Relaxed structures from a DFT study of an O vacancy holding one H in amorphous Ga-Zn oxide (Ga:Zn = 2:1)

They can include metastable forms and reference structures, such as a clean host or a free molecule. Learned potentials proposed many of the starting structures, and made any amorphous part.

A periodic cell (Ga48HO95Zn24, charge +1), relaxed in r2SCAN:
168
Lattice="12.8389 0 0 0 12.8389 0 0 0 12.8389" pbc="T T T"
O 11.262 10.737 0.123
Zn 9.297 7.867 0.161
Zn 4.338 8.176 0.216
O 11.964 2.174 0.434
Ga 12.482 4 0.423
O 0.702 12.511 0.394
O 4.636 6.274 0.512
O 5.79 9.531 0.506
O 5.208 12.304 0.496
O 6.881 4.622 0.682
Ga 10.24 1.407 0.776
O 9.29 12.594 0.774
Zn 3.378 11.287 0.923
Zn 2.667 2.834 1.03
O 9.119 2.767 1.329
Ga 7.277 2.882 1.253
O 7.721 7.668 1.323
O 3.188 9.23 1.354
Ga 0.028 0.926 1.539
O 10.732 8.136 1.496
Ga 1.419 8.824 1.708
Ga 11.86 6.675 1.771
Ga 11.321 9.867 1.755
O 11.696 4.818 1.882
Ga 7.361 5.962 1.918
Ga 6.902 9.185 1.917
O 4.154 3.735 1.98
O 1.452 1.782 2.218
Ga 4.363 5.574 2.169
O 7.408 10.965 2.167
O 0.759 7.185 2.294
O 11.22 0.76 2.428
O 0.224 10.125 2.4
Zn 5.774 12.053 2.45
Ga 8.96 11.904 2.481
Zn 10.105 3.984 2.625
O 8.932 5.565 2.755
O 3.868 11.519 2.838
O 6.492 2.404 2.873
O 10.215 10.678 2.988
O 5.976 5.871 3.072
O 1.638 4.335 3.197
Zn 4.002 9.48 3.177
O 3.42 6.598 3.329
Ga 1.669 6.074 3.525
O 5.843 8.96 3.452
Ga 4.806 2.977 3.555
O 8.738 0.409 3.741
Ga 1.735 2.668 3.819
O 11.16 6.843 3.934
O 2.253 9.2 3.899
O 5.719 0.092 4.149
Ga 10.484 1.188 4.11
O 3.423 1.766 4.095
Ga 0.936 10.47 4.126
Ga 9.342 6.688 4.161
Ga 7.133 1.254 4.281
O 10.104 2.961 4.26
O 8.691 8.442 4.346
Ga 3.572 12.708 4.296
O 1.575 12.168 4.421
Zn 5.075 6.07 4.779
Zn 10.084 9.945 4.758
Ga 6.965 8.813 4.92
O 4.929 4.095 5.005
O 12.271 9.521 5.012
O 0.522 2.363 5.159
O 1.027 6.716 5.154
Ga 12.242 7.503 5.187
O 11.346 0.258 5.405
Zn 2.404 8.116 5.507
Zn 0.42 0.424 5.57
Zn 8.838 3.623 5.564
O 8.86 5.633 5.62
O 7.291 2.404 5.676
O 6.477 7.307 5.957
O 6.896 10.321 5.969
O 3.812 6.915 6.067
O 3.921 12.176 6.093
O 9.916 10.686 6.473
Zn 5.727 3.331 6.563
O 1.567 9.465 6.617
Ga 0.487 3.401 6.679
O 2.118 4.14 6.749
Ga 5.427 11.196 6.723
Ga 7.935 6.548 6.927
Ga 12.631 9.561 6.89
O 11.844 7.855 7.037
Zn 10.859 12.229 7.037
Ga 3.126 5.614 7.141
Zn 5.102 7.942 7.227
O 1.134 0.01 7.338
O 4.535 9.719 7.341
Zn 8.349 10.028 7.31
O 9.441 3.378 7.435
O 8.899 8.06 7.364
Ga 2.951 0.002 7.571
O 12.38 4.84 7.577
H 0.281 2.3 7.822
O 4.39 4.469 7.863
Zn 2.727 9.905 7.996
O 3.688 1.58 8.056
O 12.206 10.793 8.116
O 5.981 12.326 8.078
Ga 10.455 7.64 8.249
Ga 10.733 4.34 8.277
O 6.424 2.937 8.404
Zn 2.92 3.241 8.401
O 7.46 5.562 8.37
O 2.149 6.584 8.402
O 11.463 0.299 8.681
Ga 8.213 2.864 8.704
Zn 5.443 1.295 8.755
Ga 0.665 5.652 8.944
O 4.838 7.023 8.899
O 10.107 5.962 8.97
O 2.762 11.651 9.007
Ga 0.468 12.401 9.049
Zn 5.757 4.838 9.107
O 7.825 10.469 9.121
O 8.48 1.144 9.409
O 11.22 3.04 9.54
Zn 0.224 2.508 9.624
O 10.414 8.94 9.624
O 1.54 4.069 9.725
Ga 6.551 11.711 9.73
O 2.54 9.139 9.789
Ga 11.395 10.488 9.768
Ga 10.155 0.555 9.899
Ga 3.222 7.434 9.886
O 7.701 7.764 10.007
Ga 8.395 5.878 10.084
O 12.497 6.697 10.064
O 1.016 0.917 10.205
O 8.654 3.931 10.256
Ga 5.965 7.444 10.329
Ga 8.638 9.299 10.268
Ga 3.393 10.638 10.496
O 0.098 11.091 10.54
O 10.136 11.636 10.543
O 5.751 0.623 10.551
O 5.258 10.72 10.691
O 6.46 5.656 10.834
Ga 10.157 3.231 11.059
O 2.286 6.46 11.18
O 4.544 8.079 11.192
Zn 7.689 1.052 11.307
O 4.184 4.128 11.343
Ga 11.256 6.144 11.346
Ga 2.425 4.63 11.374
O 7.593 11.844 11.546
O 9.856 1.486 11.618
O 9.487 6.531 11.568
Zn 0.802 7.565 11.718
Zn 1.945 0.437 11.806
O 11.294 4.355 11.858
O 2.647 11.374 11.989
O 8.835 9.555 12.081
Ga 5.038 1.044 12.25
Ga 5.48 5.005 12.284
Ga 9.507 11.284 12.277
Ga 0.273 10.917 12.39
Ga 6.125 11.004 12.35
O 3.338 1.53 12.564
O 6.617 1.942 12.677
O 1.432 3.963 12.78
O 12.353 6.546 12.766
O 0.794 9.168 12.775

A periodic cell (Ga48HO95Zn24, charge +1), relaxed in HSE06:
168
Lattice="12.8389 0 0 0 12.8389 0 0 0 12.8389" pbc="T T T"
O 11.257 10.732 0.12
Zn 9.29 7.865 0.16
Zn 4.356 8.176 0.222
O 11.953 2.18 0.436
Ga 12.478 3.999 0.424
O 0.681 12.512 0.368
O 4.643 6.273 0.524
O 5.792 9.543 0.524
O 5.219 12.305 0.502
O 6.871 4.625 0.69
Ga 10.234 1.411 0.776
O 9.301 12.591 0.769
Zn 3.394 11.283 0.924
Zn 2.666 2.819 1.012
Ga 7.272 2.885 1.248
O 9.112 2.765 1.326
O 7.718 7.67 1.333
O 3.179 9.228 1.355
Ga 0.023 0.925 1.519
O 10.74 8.139 1.483
Ga 11.869 6.685 1.749
Ga 1.409 8.825 1.672
Ga 11.323 9.867 1.751
O 11.685 4.835 1.862
Ga 7.35 5.965 1.926
Ga 6.904 9.188 1.929
O 4.132 3.73 1.994
O 1.44 1.779 2.208
Ga 4.36 5.562 2.169
O 7.417 10.966 2.172
O 0.763 7.192 2.278
O 11.222 0.761 2.416
O 0.227 10.111 2.396
Ga 8.967 11.907 2.474
Zn 5.78 12.051 2.465
Zn 10.098 3.998 2.615
O 8.913 5.568 2.768
O 3.874 11.525 2.849
O 6.49 2.404 2.863
O 10.216 10.678 2.978
O 5.964 5.874 3.071
O 1.59 4.334 3.208
Zn 3.993 9.49 3.179
O 3.408 6.564 3.334
Ga 4.802 2.959 3.549
Ga 1.655 6.071 3.519
O 5.842 8.968 3.453
O 8.747 0.415 3.727
Ga 1.728 2.666 3.804
O 11.146 6.868 3.937
O 2.265 9.207 3.936
O 5.726 0.115 4.148
Ga 10.492 1.193 4.096
O 3.413 1.758 4.077
Ga 0.939 10.461 4.118
O 10.121 2.963 4.245
Ga 9.338 6.692 4.164
Ga 7.146 1.262 4.27
O 8.675 8.439 4.35
Ga 3.562 12.706 4.304
O 1.573 12.154 4.433
Zn 10.061 9.943 4.748
Zn 5.048 6.048 4.776
Ga 6.952 8.81 4.923
O 4.935 4.071 4.996
O 12.284 9.53 5.021
O 1.007 6.722 5.136
O 0.557 2.361 5.178
Ga 12.235 7.519 5.182
O 11.354 0.285 5.4
Zn 2.385 8.104 5.527
Zn 0.43 0.424 5.584
Zn 8.87 3.625 5.563
O 8.863 5.641 5.624
O 7.317 2.409 5.659
O 6.475 7.306 5.958
O 6.872 10.315 5.969
O 3.806 6.903 6.074
O 3.924 12.198 6.101
O 9.863 10.721 6.439
Zn 5.75 3.318 6.548
Ga 0.509 3.407 6.685
O 1.555 9.418 6.678
Ga 5.414 11.197 6.729
O 2.127 4.159 6.784
Ga 7.934 6.555 6.921
Ga 12.629 9.56 6.899
O 11.819 7.867 7.025
Zn 10.824 12.243 7.007
Ga 3.148 5.619 7.175
Zn 5.096 7.941 7.22
O 4.524 9.714 7.313
Zn 8.328 10.04 7.307
O 9.455 3.381 7.44
O 8.884 8.067 7.37
O 1.137 12.82 7.361
O 12.392 4.829 7.585
Ga 2.954 12.837 7.596
H 0.317 2.293 7.825
O 4.409 4.466 7.871
Zn 2.736 9.905 8.018
O 3.69 1.57 8.086
O 12.151 10.801 8.091
O 5.998 12.31 8.083
Ga 10.442 7.643 8.24
Ga 10.742 4.343 8.279
O 6.441 2.922 8.392
Zn 2.939 3.242 8.405
O 7.47 5.572 8.369
O 2.162 6.581 8.425
O 11.425 0.307 8.671
Ga 8.227 2.862 8.7
Zn 5.455 1.279 8.758
Ga 0.678 5.647 8.944
O 4.836 7.031 8.899
O 10.111 5.966 8.954
O 2.853 11.64 9.006
Ga 0.392 12.441 9.041
Zn 5.788 4.816 9.1
O 7.829 10.462 9.134
O 8.48 1.152 9.416
O 11.232 3.052 9.543
Zn 0.242 2.536 9.639
O 10.41 8.937 9.619
O 1.551 4.079 9.739
Ga 11.375 10.489 9.75
Ga 6.55 11.695 9.738
O 2.562 9.142 9.818
Ga 10.142 0.553 9.91
Ga 3.235 7.439 9.903
O 7.704 7.752 10.02
Ga 8.408 5.878 10.076
O 12.501 6.681 10.06
O 0.992 0.916 10.202
O 8.669 3.934 10.245
Ga 5.972 7.418 10.32
Ga 8.637 9.285 10.268
Ga 3.415 10.644 10.504
O 0.078 11.098 10.513
O 10.137 11.639 10.545
O 5.756 0.606 10.559
O 5.277 10.707 10.71
O 6.461 5.639 10.83
Ga 10.164 3.233 11.053
O 2.293 6.47 11.191
O 4.569 8.056 11.2
Zn 7.682 1.045 11.31
Ga 11.262 6.139 11.342
O 4.173 4.131 11.38
Ga 2.423 4.646 11.388
O 9.861 1.494 11.614
O 9.497 6.53 11.557
O 7.6 11.841 11.557
Zn 0.794 7.574 11.693
Zn 1.948 0.424 11.787
O 11.293 4.356 11.859
O 2.667 11.382 11.989
O 8.84 9.553 12.073
Ga 5.041 1.034 12.253
Ga 5.478 5.013 12.287
Ga 9.503 11.28 12.273
Ga 0.247 10.924 12.367
Ga 6.136 11.007 12.363
O 3.342 1.518 12.551
O 6.612 1.942 12.677
O 1.423 3.964 12.779
O 12.353 6.561 12.751
O 0.79 9.185 12.751
